Relaxed structures from a DFT study of the Si vacancy at the Si core of the basal 30° Shockley partial in SiC (P63mc)

They can include metastable forms and reference structures, such as a clean host or a free molecule. Learned potentials proposed many of the starting structures, and made any amorphous part.

The defect in the perfect supercell (C448Si447, charge -1, net moment 1 μB), relaxed in r2SCAN:
895
Lattice="18.6574 -20.1532 -1.5388 18.6574 20.1532 1.5388 0 0 12.3107" pbc="T T T"
Si 3.51 -2.508 -0.05
Si 17.763 -17.648 0.022
C 17.768 -15.746 0.007
Si 15.994 -15.12 0.01
Si 21.311 -15.13 -0.006
C 15.993 -13.229 0.006
C 21.318 -13.234 -0.003
Si 14.217 -12.598 0.005
Si 19.544 -12.599 0.003
Si 24.874 -12.597 -0.002
C 14.215 -10.702 0.002
C 19.546 -10.702 0.002
C 24.877 -10.701 0
Si 10.661 -10.078 -0.001
Si 15.992 -10.079 0.002
Si 21.323 -10.079 0
Si 26.654 -10.078 -0.001
C 10.659 -8.19 -0.003
C 15.991 -8.189 0
C 21.323 -8.189 0.001
C 26.656 -8.188 0.001
Si 7.102 -7.557 -0.006
Si 12.436 -7.558 -0.002
Si 17.768 -7.559 0
Si 23.101 -7.559 0.001
Si 28.434 -7.557 0.001
C 7.1 -5.662 -0.009
C 12.434 -5.663 -0.003
C 17.768 -5.663 0
C 23.102 -5.663 0.002
C 28.436 -5.662 0.004
Si 5.316 -5.035 -0.018
Si 10.654 -5.039 -0.006
Si 15.989 -5.04 -0.001
Si 21.324 -5.04 0.001
Si 26.66 -5.039 0.003
Si 31.996 -5.035 0.003
C 10.652 -3.151 -0.008
C 15.989 -3.151 -0.003
C 21.325 -3.151 0.001
C 26.661 -3.151 0.004
C 5.306 -3.143 -0.021
C 32.001 -3.147 0.007
Si 8.87 -2.52 -0.013
Si 14.21 -2.521 -0.005
Si 19.547 -2.521 -0.001
Si 24.884 -2.521 0.003
Si 30.225 -2.519 0.006
C 8.867 -0.626 -0.014
C 14.21 -0.626 -0.005
C 19.547 -0.627 -0.001
C 24.885 -0.626 0.003
C 30.23 -0.624 0.008
Si 21.326 -0.003 0.001
Si 26.665 -0.003 0.005
Si 32.015 0 0.013
C 35.718 -0.525 0.081
C 37.103 0.159 0.372
C 0.735 -0.525 1.421
Si 20.427 -17.635 1.537
C 20.431 -15.74 1.54
Si 18.656 -15.12 1.545
C 13.327 -13.227 1.544
C 18.656 -13.228 1.543
C 23.986 -13.228 1.536
Si 16.881 -12.598 1.544
Si 22.208 -12.601 1.536
C 11.55 -10.702 1.539
C 16.88 -10.701 1.541
C 22.211 -10.703 1.538
Si 13.326 -10.078 1.54
Si 18.658 -10.079 1.54
Si 23.988 -10.079 1.538
C 7.994 -8.19 1.533
C 13.325 -8.189 1.537
C 18.657 -8.189 1.539
C 23.99 -8.189 1.539
C 29.322 -8.188 1.54
Si 9.769 -7.557 1.535
Si 15.102 -7.558 1.538
Si 20.435 -7.559 1.539
Si 25.768 -7.558 1.54
C 9.766 -5.662 1.533
C 15.101 -5.663 1.537
C 20.435 -5.663 1.54
C 25.769 -5.663 1.542
C 31.103 -5.661 1.541
Si 7.985 -5.037 1.528
Si 13.322 -5.04 1.535
Si 18.657 -5.04 1.539
Si 23.992 -5.04 1.541
Si 29.328 -5.038 1.542
C 13.321 -3.151 1.534
C 18.657 -3.151 1.538
C 23.993 -3.151 1.542
C 7.979 -3.148 1.525
C 29.33 -3.149 1.545
Si 6.192 -2.518 1.514
Si 11.54 -2.52 1.53
Si 16.878 -2.521 1.536
Si 22.215 -2.521 1.54
Si 27.553 -2.52 1.543
Si 32.893 -2.515 1.545
C 6.165 -0.623 1.495
C 11.54 -0.626 1.529
C 16.878 -0.626 1.536
C 22.216 -0.627 1.54
C 27.555 -0.626 1.544
Si 2.578 0.013 1.457
Si 7.958 -0.004 1.514
Si 13.318 -0.003 1.532
Si 18.657 -0.003 1.537
Si 23.995 -0.003 1.542
Si 29.336 -0.002 1.547
C 2.652 1.892 1.533
C 7.981 1.885 1.527
C 13.32 1.886 1.534
C 18.656 1.885 1.538
C 23.992 1.885 1.542
C 29.326 1.886 1.548
Si 4.425 2.516 1.524
Si 9.759 2.515 1.531
Si 15.098 2.516 1.535
Si 20.434 2.515 1.539
Si 25.771 2.515 1.544
C 4.434 4.413 1.531
C 9.766 4.411 1.534
C 15.1 4.411 1.536
C 20.434 4.409 1.538
C 25.768 4.41 1.542
C 31.099 4.413 1.548
Si 7.988 5.034 1.533
Si 13.322 5.035 1.535
Si 18.656 5.034 1.537
Si 23.99 5.034 1.54
Si 29.323 5.035 1.545
C 7.994 6.925 1.536
C 13.325 6.924 1.536
C 18.657 6.921 1.536
C 23.989 6.921 1.538
C 29.32 6.924 1.542
Si 11.548 7.556 1.536
Si 16.88 7.555 1.536
Si 22.212 7.553 1.537
Si 27.543 7.555 1.54
C 16.881 9.448 1.536
C 22.212 9.445 1.535
C 27.542 9.449 1.537
C 11.551 9.452 1.538
Si 13.329 10.077 1.538
Si 18.658 10.073 1.535
Si 23.988 10.072 1.536
C 13.331 11.966 1.539
C 18.659 11.958 1.534
C 23.987 11.958 1.534
Si 15.11 12.6 1.537
Si 20.435 12.592 1.53
C 15.113 14.496 1.539
C 20.437 14.48 1.524
Si 18.666 15.118 1.521
C 18.669 16.984 1.517
C 18.649 -18.255 1.561
C 15.104 -15.736 1.552
C 32.892 -0.622 1.553
Si 34.67 0.017 1.575
C 34.643 1.898 1.565
Si 31.104 2.517 1.551
Si 16.951 17.683 1.552
Si 3.528 -2.514 3.044
C 3.493 -0.62 3.016
Si 5.286 -0.002 3.04
C 21.292 17.028 3.048
Si 19.504 17.682 3.021
Si 17.771 -17.631 3.099
C 17.768 -15.735 3.087
Si 15.994 -15.115 3.09
Si 21.319 -15.117 3.076
C 15.992 -13.225 3.084
C 21.322 -13.226 3.077
Si 14.216 -12.597 3.083
Si 19.545 -12.596 3.08
Si 24.874 -12.597 3.075
C 14.215 -10.701 3.079
C 19.546 -10.7 3.079
C 24.877 -10.701 3.077
Si 10.661 -10.078 3.076
Si 15.992 -10.078 3.08
Si 21.323 -10.079 3.078
Si 26.654 -10.078 3.077
C 10.66 -8.189 3.074
C 15.991 -8.188 3.078
C 21.324 -8.188 3.078
C 26.656 -8.188 3.079
Si 7.103 -7.557 3.07
Si 12.436 -7.558 3.075
Si 17.768 -7.559 3.078
Si 23.101 -7.558 3.078
Si 28.435 -7.557 3.079
C 7.1 -5.662 3.067
C 12.434 -5.663 3.074
C 17.768 -5.663 3.077
C 23.102 -5.663 3.079
C 28.437 -5.662 3.082
Si 5.319 -5.035 3.063
Si 10.654 -5.039 3.071
Si 15.99 -5.04 3.076
Si 21.325 -5.04 3.079
Si 26.66 -5.039 3.081
Si 31.995 -5.035 3.081
C 10.651 -3.15 3.068
C 15.989 -3.151 3.075
C 21.325 -3.151 3.079
C 26.662 -3.15 3.083
C 5.312 -3.147 3.057
C 31.997 -3.147 3.085
Si 8.869 -2.52 3.062
Si 14.21 -2.521 3.073
Si 19.547 -2.521 3.077
Si 24.884 -2.521 3.081
Si 30.222 -2.519 3.085
C 8.862 -0.625 3.055
C 14.209 -0.626 3.072
C 19.547 -0.627 3.077
C 24.886 -0.626 3.081
C 30.221 -0.624 3.088
C 35.528 -0.616 3.114
Si 10.643 -0.003 3.064
Si 15.987 -0.003 3.074
Si 21.326 -0.004 3.078
Si 26.666 -0.003 3.084
Si 32.001 -0.001 3.095
Si 37.291 0.016 3.085
C 5.315 1.887 3.063
C 10.651 1.886 3.069
C 15.988 1.885 3.075
C 21.324 1.884 3.078
C 26.66 1.885 3.084
C 31.988 1.888 3.094
Si 7.092 2.514 3.067
Si 12.429 2.516 3.072
Si 17.766 2.516 3.076
Si 23.103 2.515 3.08
Si 28.439 2.515 3.087
Si 33.763 2.523 3.1
C 7.1 4.411 3.071
C 12.433 4.411 3.074
C 17.767 4.41 3.076
C 23.101 4.409 3.079
C 28.434 4.411 3.084
Si 5.323 5.035 3.071
Si 10.655 5.035 3.073
Si 15.989 5.035 3.075
Si 21.323 5.033 3.077
Si 26.657 5.034 3.081
Si 31.987 5.037 3.088
C 10.659 6.925 3.075
C 15.991 6.923 3.075
C 21.323 6.921 3.075
C 26.655 6.922 3.079
Si 8.882 7.556 3.075
Si 14.214 7.556 3.075
Si 19.546 7.554 3.075
Si 24.878 7.554 3.077
Si 30.208 7.556 3.081
C 19.546 9.446 3.074
C 24.878 9.447 3.074
C 8.885 9.452 3.077
C 14.216 9.45 3.076
Si 10.663 10.076 3.077
Si 15.993 10.076 3.075
Si 21.323 10.073 3.073
Si 26.653 10.075 3.075
C 15.994 11.963 3.075
C 21.322 11.959 3.07
Si 12.444 12.598 3.078
Si 17.772 12.597 3.072
Si 23.094 12.599 3.068
C 17.774 14.486 3.068
C 23.089 14.496 3.064
Si 16.007 15.129 3.072
Si 21.307 15.13 3.057
C 16.012 17.025 3.075
C 18.661 -18.263 4.631
Si 20.435 -17.634 4.616
C 15.106 -15.74 4.63
C 20.433 -15.736 4.615
Si 18.658 -15.113 4.624
C 13.328 -13.228 4.622
C 18.658 -13.223 4.62
C 23.987 -13.226 4.614
Si 16.881 -12.596 4.622
Si 22.21 -12.595 4.616
C 11.55 -10.702 4.616
C 16.88 -10.7 4.619
C 22.212 -10.699 4.616
Si 13.326 -10.078 4.617
Si 18.658 -10.079 4.619
Si 23.989 -10.077 4.616
C 7.995 -8.191 4.61
C 13.325 -8.189 4.615
C 18.658 -8.189 4.617
C 23.99 -8.188 4.617
C 29.322 -8.188 4.617
Si 9.77 -7.558 4.612
Si 15.102 -7.558 4.616
Si 20.435 -7.559 4.617
Si 25.768 -7.557 4.618
C 9.768 -5.664 4.61
C 15.101 -5.663 4.615
C 20.435 -5.663 4.617
C 25.77 -5.662 4.62
C 31.104 -5.66 4.621
Si 7.988 -5.039 4.606
Si 13.322 -5.04 4.613
Si 18.657 -5.04 4.616
Si 23.992 -5.04 4.619
Si 29.328 -5.037 4.621
C 7.985 -3.151 4.602
C 13.321 -3.151 4.611
C 18.657 -3.151 4.616
C 23.994 -3.151 4.62
C 29.331 -3.149 4.625
Si 6.203 -2.52 4.595
Si 11.54 -2.52 4.607
Si 16.878 -2.521 4.614
Si 22.216 -2.521 4.618
Si 27.554 -2.52 4.623
Si 32.885 -2.518 4.629
C 0.883 -0.623 4.609
C 6.196 -0.625 4.582
C 11.538 -0.626 4.605
C 16.878 -0.626 4.613
C 22.216 -0.627 4.618
C 27.556 -0.626 4.625
C 32.882 -0.623 4.639
Si 2.653 -0.001 4.587
Si 7.975 -0.003 4.595
Si 13.316 -0.003 4.609
Si 18.656 -0.003 4.615
Si 23.996 -0.004 4.62
Si 29.338 -0.003 4.631
C 2.66 1.889 4.609
C 7.986 1.887 4.605
C 13.32 1.886 4.611
C 18.656 1.885 4.615
C 23.992 1.885 4.619
C 29.327 1.886 4.628
C 34.652 1.892 4.638
Si 4.434 2.517 4.607
Si 9.762 2.516 4.608
Si 15.098 2.516 4.613
Si 20.434 2.515 4.616
Si 25.771 2.515 4.622
Si 31.105 2.516 4.633
C 4.439 4.414 4.612
C 9.767 4.412 4.611
C 15.1 4.411 4.614
C 20.434 4.409 4.616
C 25.768 4.41 4.62
C 31.099 4.412 4.628
Si 7.989 5.035 4.611
Si 13.322 5.035 4.613
Si 18.656 5.034 4.614
Si 23.99 5.034 4.618
Si 29.323 5.035 4.624
C 7.994 6.925 4.613
C 13.325 6.924 4.614
C 18.657 6.921 4.613
C 23.989 6.921 4.615
C 29.32 6.924 4.62
Si 11.548 7.556 4.614
Si 16.88 7.555 4.614
Si 22.212 7.553 4.614
Si 27.544 7.555 4.617
C 16.881 9.449 4.614
C 22.212 9.447 4.611
C 27.542 9.45 4.614
C 11.551 9.452 4.615
Si 13.329 10.077 4.615
Si 18.659 10.074 4.612
Si 23.987 10.075 4.611
C 13.331 11.966 4.617
C 18.659 11.96 4.61
C 23.986 11.963 4.607
Si 15.11 12.601 4.613
Si 20.434 12.598 4.606
C 15.112 14.497 4.613
C 20.433 14.492 4.601
Si 18.659 15.127 4.599
C 18.659 17.023 4.594
Si 16.884 17.644 4.626
Si 34.656 0.003 4.652
Si 7.105 -7.56 6.148
C 7.106 -5.666 6.145
Si 5.327 -5.042 6.143
Si 10.656 -5.04 6.149
C 5.327 -3.154 6.136
C 10.654 -3.151 6.146
Si 3.548 -2.523 6.135
Si 8.873 -2.521 6.142
C 3.555 -0.627 6.114
C 8.869 -0.625 6.138
C 14.208 -0.626 6.149
Si 5.321 -0.003 6.131
Si 10.647 -0.003 6.144
C 5.325 1.888 6.143
C 10.652 1.886 6.148
Si 7.098 2.517 6.146
C 7.104 4.413 6.149
Si 21.323 10.073 6.149
C 21.323 11.96 6.145
Si 17.773 12.597 6.147
Si 23.098 12.595 6.146
C 17.774 14.491 6.141
C 23.097 14.488 6.143
Si 21.319 15.115 6.141
C 21.319 17.002 6.133
Si 19.543 17.635 6.14
Si 17.778 -17.632 6.177
C 17.77 -15.732 6.159
Si 15.998 -15.115 6.165
Si 21.322 -15.111 6.152
C 15.992 -13.225 6.161
C 21.323 -13.222 6.154
Si 14.217 -12.597 6.16
Si 19.545 -12.599 6.161
Si 24.874 -12.596 6.153
C 14.215 -10.701 6.157
C 19.545 -10.702 6.159
C 24.877 -10.7 6.155
Si 10.661 -10.079 6.154
Si 15.992 -10.079 6.158
Si 21.323 -10.079 6.157
Si 26.654 -10.077 6.155
C 10.66 -8.19 6.151
C 15.991 -8.189 6.156
C 21.323 -8.189 6.156
C 26.657 -8.188 6.156
Si 12.436 -7.559 6.153
Si 17.768 -7.559 6.156
Si 23.101 -7.559 6.156
Si 28.435 -7.557 6.157
C 12.435 -5.664 6.151
C 17.768 -5.663 6.155
C 23.102 -5.663 6.157
C 28.437 -5.662 6.16
Si 15.989 -5.04 6.154
Si 21.324 -5.04 6.156
Si 26.66 -5.039 6.159
Si 31.996 -5.035 6.162
C 15.989 -3.151 6.153
C 21.325 -3.152 6.156
C 26.663 -3.15 6.162
C 31.999 -3.146 6.171
Si 14.209 -2.521 6.15
Si 19.547 -2.521 6.155
Si 24.885 -2.521 6.159
Si 30.224 -2.519 6.168
C 19.547 -0.627 6.154
C 24.886 -0.626 6.16
C 30.23 -0.624 6.175
C 35.555 -0.625 6.182
Si 0.011 -0.003 6.175
Si 15.987 -0.003 6.152
Si 21.326 -0.004 6.156
Si 26.666 -0.003 6.164
Si 32.016 -0.002 6.187
C 15.988 1.885 6.152
C 21.324 1.884 6.156
C 26.66 1.885 6.162
C 31.994 1.887 6.175
Si 12.43 2.516 6.15
Si 17.766 2.516 6.153
Si 23.102 2.515 6.157
Si 28.439 2.516 6.166
Si 33.773 2.515 6.18
C 12.434 4.412 6.151
C 17.767 4.41 6.153
C 23.101 4.409 6.156
C 28.434 4.411 6.163
Si 5.327 5.036 6.151
Si 10.656 5.035 6.151
Si 15.989 5.035 6.152
Si 21.323 5.033 6.154
Si 26.657 5.034 6.159
Si 31.989 5.035 6.166
C 10.659 6.925 6.152
C 15.991 6.923 6.152
C 21.323 6.92 6.152
C 26.655 6.923 6.156
Si 8.882 7.556 6.153
Si 14.214 7.556 6.153
Si 19.546 7.553 6.152
Si 24.878 7.554 6.153
Si 30.209 7.555 6.158
C 19.547 9.445 6.15
C 24.877 9.448 6.15
C 8.885 9.452 6.154
C 14.216 9.451 6.154
Si 10.663 10.076 6.155
Si 15.993 10.077 6.153
Si 26.653 10.074 6.152
C 15.994 11.965 6.153
Si 12.444 12.598 6.157
Si 16 15.118 6.156
C 16 17.005 6.165
C 18.663 -18.233 7.699
Si 20.433 -17.619 7.693
C 15.111 -15.74 7.705
C 20.439 -15.725 7.685
Si 18.66 -15.129 7.704
C 13.329 -13.228 7.699
C 18.655 -13.232 7.702
C 23.987 -13.224 7.692
Si 16.882 -12.599 7.7
Si 22.208 -12.6 7.697
C 11.55 -10.703 7.694
C 16.88 -10.702 7.697
C 22.211 -10.702 7.696
Si 13.327 -10.079 7.695
Si 18.657 -10.079 7.697
Si 23.988 -10.079 7.694
C 7.996 -8.193 7.687
C 13.325 -8.19 7.693
C 18.657 -8.189 7.695
C 23.99 -8.189 7.695
C 29.323 -8.188 7.695
Si 9.77 -7.559 7.69
Si 15.102 -7.559 7.694
Si 20.435 -7.559 7.695
Si 25.768 -7.558 7.696
C 9.77 -5.665 7.687
C 15.101 -5.663 7.693
C 20.435 -5.663 7.695
C 25.769 -5.663 7.697
C 31.105 -5.66 7.7
Si 7.991 -5.041 7.685
Si 13.322 -5.04 7.691
Si 18.657 -5.04 7.694
Si 23.992 -5.04 7.696
Si 29.329 -5.038 7.7
C 7.991 -3.153 7.68
C 13.321 -3.151 7.689
C 18.657 -3.151 7.693
C 23.993 -3.151 7.697
C 29.332 -3.149 7.705
Si 6.21 -2.523 7.678
Si 11.541 -2.521 7.686
Si 16.878 -2.521 7.692
Si 22.215 -2.521 7.695
Si 27.555 -2.52 7.702
Si 32.901 -2.516 7.712
C 0.92 -0.647 7.682
C 6.205 -0.626 7.676
C 11.539 -0.626 7.685
C 16.878 -0.626 7.691
C 22.216 -0.627 7.695
C 27.559 -0.626 7.704
C 32.928 -0.622 7.732
Si 2.672 -0.011 7.663
Si 7.979 -0.003 7.681
Si 13.317 -0.003 7.688
Si 18.656 -0.003 7.693
Si 23.995 -0.003 7.697
Si 29.342 -0.002 7.711
C 2.665 1.889 7.686
C 7.987 1.887 7.685
C 13.32 1.886 7.689
C 18.656 1.885 7.693
C 23.992 1.885 7.697
C 29.329 1.886 7.706
C 34.665 1.887 7.716
Si 4.434 2.518 7.685
Si 9.762 2.517 7.688
Si 15.098 2.516 7.691
Si 20.434 2.515 7.694
Si 25.77 2.516 7.699
Si 31.108 2.515 7.712
C 4.441 4.417 7.689
C 9.768 4.412 7.689
C 15.1 4.411 7.691
C 20.434 4.409 7.693
C 25.768 4.41 7.698
C 31.101 4.412 7.705
Si 7.99 5.035 7.69
Si 13.322 5.035 7.691
Si 18.656 5.034 7.692
Si 23.99 5.033 7.695
Si 29.324 5.035 7.702
C 7.994 6.926 7.691
C 13.325 6.924 7.691
C 18.657 6.921 7.691
C 23.989 6.921 7.692
C 29.321 6.924 7.697
Si 11.548 7.556 7.692
Si 16.879 7.555 7.691
Si 22.212 7.553 7.691
Si 27.544 7.554 7.695
C 16.88 9.448 7.691
C 22.212 9.445 7.688
C 27.543 9.449 7.691
C 11.55 9.451 7.693
Si 13.328 10.077 7.693
Si 18.659 10.071 7.688
Si 23.988 10.072 7.688
C 13.33 11.965 7.695
C 18.659 11.955 7.684
C 23.988 11.959 7.685
Si 15.109 12.599 7.694
Si 20.435 12.59 7.684
C 15.111 14.493 7.697
C 20.436 14.481 7.679
Si 18.66 15.109 7.684
C 18.664 16.993 7.678
Si 16.896 17.634 7.706
Si 34.734 0 7.755
Si 16.004 -15.13 9.246
Si 21.315 -15.13 9.234
C 15.997 -13.235 9.239
C 21.319 -13.233 9.238
Si 14.22 -12.601 9.238
Si 19.544 -12.601 9.238
Si 24.874 -12.597 9.231
C 14.216 -10.704 9.235
C 19.545 -10.703 9.236
C 24.877 -10.701 9.233
Si 10.661 -10.079 9.232
Si 15.992 -10.079 9.235
Si 21.322 -10.08 9.235
Si 26.654 -10.078 9.233
C 10.66 -8.19 9.23
C 15.991 -8.189 9.233
C 21.323 -8.189 9.234
C 26.656 -8.189 9.234
Si 7.106 -7.562 9.226
Si 12.436 -7.559 9.231
Si 17.768 -7.559 9.234
Si 23.101 -7.559 9.234
Si 28.434 -7.557 9.235
C 7.109 -5.67 9.222
C 12.434 -5.664 9.23
C 17.768 -5.663 9.233
C 23.102 -5.663 9.235
C 28.436 -5.662 9.237
Si 5.329 -5.048 9.221
Si 10.655 -5.04 9.227
Si 15.989 -5.04 9.232
Si 21.324 -5.041 9.234
Si 26.66 -5.04 9.237
Si 31.999 -5.034 9.24
C 5.331 -3.163 9.211
C 10.654 -3.151 9.225
C 15.989 -3.151 9.23
C 21.325 -3.152 9.234
C 26.661 -3.151 9.238
C 32.005 -3.146 9.249
Si 3.548 -2.534 9.215
Si 8.873 -2.521 9.222
Si 14.21 -2.521 9.228
Si 19.547 -2.521 9.232
Si 24.884 -2.521 9.236
Si 30.229 -2.518 9.245
C 3.542 -0.647 9.188
C 8.87 -0.626 9.222
C 14.209 -0.626 9.227
C 19.547 -0.627 9.232
C 24.885 -0.626 9.236
Si 5.3 -0.005 9.219
Si 10.647 -0.003 9.225
Si 15.987 -0.003 9.229
Si 21.325 -0.004 9.233
Si 26.665 -0.003 9.24
C 5.317 1.888 9.224
C 10.653 1.886 9.226
C 15.988 1.885 9.23
C 21.324 1.884 9.233
C 26.66 1.886 9.239
Si 7.092 2.515 9.225
Si 12.43 2.516 9.228
Si 17.766 2.516 9.231
Si 23.102 2.515 9.235
Si 28.438 2.516 9.242
C 7.103 4.413 9.227
C 12.434 4.411 9.229
C 17.767 4.41 9.231
C 23.101 4.409 9.234
C 28.434 4.411 9.24
Si 5.326 5.038 9.23
Si 10.656 5.035 9.229
Si 15.989 5.035 9.23
Si 21.323 5.033 9.232
Si 26.657 5.034 9.237
Si 31.992 5.035 9.243
C 10.659 6.925 9.23
C 15.99 6.922 9.23
C 21.323 6.92 9.23
C 26.655 6.922 9.234
Si 8.882 7.556 9.231
Si 14.213 7.555 9.231
Si 19.546 7.553 9.23
Si 24.878 7.553 9.231
Si 30.21 7.555 9.236
C 14.214 9.449 9.232
C 19.546 9.445 9.228
C 24.878 9.445 9.227
C 8.885 9.452 9.232
Si 10.663 10.076 9.232
Si 15.992 10.074 9.231
Si 21.324 10.069 9.226
Si 26.653 10.073 9.229
C 15.992 11.959 9.232
C 21.325 11.952 9.222
Si 12.444 12.598 9.235
Si 17.77 12.587 9.223
Si 23.1 12.588 9.224
C 17.771 14.468 9.216
C 23.102 14.479 9.219
Si 16.009 15.119 9.238
Si 21.324 15.104 9.219
C 16.014 17.011 9.25
C 21.327 16.986 9.21
Si 19.552 17.619 9.224
Si 17.786 -17.687 9.259
C 17.781 -15.769 9.258
C 30.242 -0.623 9.251
C 35.692 -0.615 9.312
Si 0.272 0.029 9.332
Si 32.034 -0.001 9.264
C 32 1.888 9.251
Si 33.779 2.517 9.251
Si 2.448 0.033 10.579
C 18.667 16.947 10.732
C 18.626 -18.451 10.831
Si 20.408 -17.687 10.767
C 20.41 -15.769 10.772
C 15.105 -15.741 10.783
Si 18.654 -15.121 10.781
C 13.329 -13.228 10.777
C 18.656 -13.229 10.777
C 23.986 -13.226 10.771
Si 16.882 -12.6 10.777
Si 22.208 -12.6 10.772
C 11.55 -10.703 10.772
C 16.88 -10.702 10.774
C 22.211 -10.702 10.773
Si 13.327 -10.08 10.773
Si 18.657 -10.08 10.774
Si 23.988 -10.079 10.772
C 7.994 -8.192 10.767
C 13.325 -8.19 10.771
C 18.657 -8.189 10.773
C 23.99 -8.189 10.773
C 29.322 -8.188 10.773
Si 9.769 -7.558 10.768
Si 15.102 -7.559 10.771
Si 20.434 -7.559 10.773
Si 25.767 -7.558 10.773
C 9.768 -5.664 10.766
C 15.101 -5.663 10.77
C 20.435 -5.663 10.773
C 25.769 -5.663 10.775
C 31.103 -5.661 10.776
Si 7.988 -5.04 10.762
Si 13.322 -5.04 10.769
Si 18.657 -5.04 10.772
Si 23.992 -5.04 10.774
Si 29.328 -5.038 10.776
C 7.985 -3.151 10.76
C 13.321 -3.151 10.767
C 18.657 -3.151 10.771
C 23.993 -3.151 10.774
C 29.331 -3.15 10.779
Si 6.199 -2.522 10.753
Si 11.541 -2.521 10.764
Si 16.878 -2.521 10.769
Si 22.215 -2.521 10.773
Si 27.554 -2.52 10.777
Si 32.91 -2.512 10.787
C 6.192 -0.627 10.751
C 11.54 -0.626 10.764
C 16.878 -0.626 10.769
C 22.215 -0.627 10.773
C 27.556 -0.625 10.778
C 32.948 -0.619 10.808
Si 7.97 -0.003 10.76
Si 13.318 -0.003 10.766
Si 18.657 -0.003 10.77
Si 23.994 -0.003 10.775
Si 29.338 -0.002 10.782
Si 34.761 0.013 10.817
C 2.662 1.922 10.764
C 7.983 1.886 10.762
C 13.32 1.886 10.767
C 18.656 1.885 10.77
C 23.992 1.885 10.774
C 29.328 1.887 10.781
C 34.66 1.892 10.79
Si 4.423 2.522 10.766
Si 9.76 2.516 10.765
Si 15.098 2.516 10.769
Si 20.434 2.515 10.772
Si 25.77 2.516 10.777
Si 31.107 2.517 10.784
C 4.442 4.421 10.767
C 9.767 4.412 10.767
C 15.1 4.411 10.769
C 20.434 4.409 10.771
C 25.768 4.41 10.775
C 31.1 4.413 10.781
Si 7.989 5.034 10.767
Si 13.322 5.035 10.769
Si 18.656 5.034 10.77
Si 23.99 5.034 10.773
Si 29.324 5.035 10.778
C 7.994 6.925 10.77
C 13.325 6.924 10.769
C 18.657 6.921 10.769
C 23.99 6.921 10.771
C 29.321 6.924 10.775
Si 11.548 7.556 10.77
Si 16.879 7.554 10.769
Si 22.212 7.552 10.769
Si 27.544 7.555 10.773
C 16.88 9.447 10.769
C 22.212 9.444 10.767
C 27.542 9.449 10.77
C 11.551 9.452 10.771
Si 13.329 10.077 10.771
Si 18.658 10.071 10.768
Si 23.988 10.069 10.766
C 13.332 11.966 10.773
C 18.658 11.954 10.764
C 23.99 11.953 10.762
Si 15.111 12.601 10.773
Si 20.437 12.584 10.761
C 15.116 14.498 10.778
C 20.441 14.466 10.753
Si 18.667 15.096 10.755
Si 16.939 17.646 10.789
C 3.413 -0.614 12.205
Si 5.242 -0.002 12.255
Si 10.645 -0.003 12.301
Si 15.988 -0.003 12.307
C 5.31 1.886 12.297
C 10.652 1.886 12.303
C 15.988 1.885 12.308
C 21.324 1.884 12.311
C 26.66 1.885 12.316
C 31.993 1.889 12.324
Si 7.087 2.511 12.3
Si 12.429 2.516 12.306
Si 17.766 2.516 12.309
Si 23.102 2.515 12.313
Si 28.438 2.516 12.319
Si 33.77 2.518 12.327
C 7.1 4.41 12.305
C 12.433 4.411 12.307
C 17.767 4.41 12.309
C 23.101 4.409 12.312
C 28.434 4.411 12.317
Si 5.324 5.037 12.304
Si 10.655 5.035 12.306
Si 15.989 5.035 12.308
Si 21.323 5.033 12.31
Si 26.657 5.034 12.314
Si 31.989 5.035 12.319
C 10.659 6.925 12.308
C 15.991 6.922 12.308
C 21.323 6.92 12.308
C 26.655 6.923 12.312
Si 8.882 7.556 12.308
Si 14.214 7.556 12.308
Si 19.546 7.553 12.308
Si 24.878 7.553 12.31
Si 30.209 7.555 12.313
C 14.215 9.45 12.309
C 19.546 9.445 12.307
C 24.877 9.447 12.307
C 8.885 9.451 12.31
Si 10.663 10.076 12.31
Si 15.993 10.075 12.309
Si 21.323 10.07 12.306
Si 26.652 10.074 12.308
C 15.995 11.961 12.309
C 21.325 11.953 12.303
Si 12.444 12.598 12.312
Si 17.773 12.593 12.305
Si 23.103 12.586 12.302
C 17.776 14.481 12.301
C 23.108 14.467 12.296
Si 16.014 15.131 12.318
Si 21.326 15.096 12.29
C 21.346 16.948 12.276
C 16.028 17.029 12.33
Si 19.566 17.638 12.266
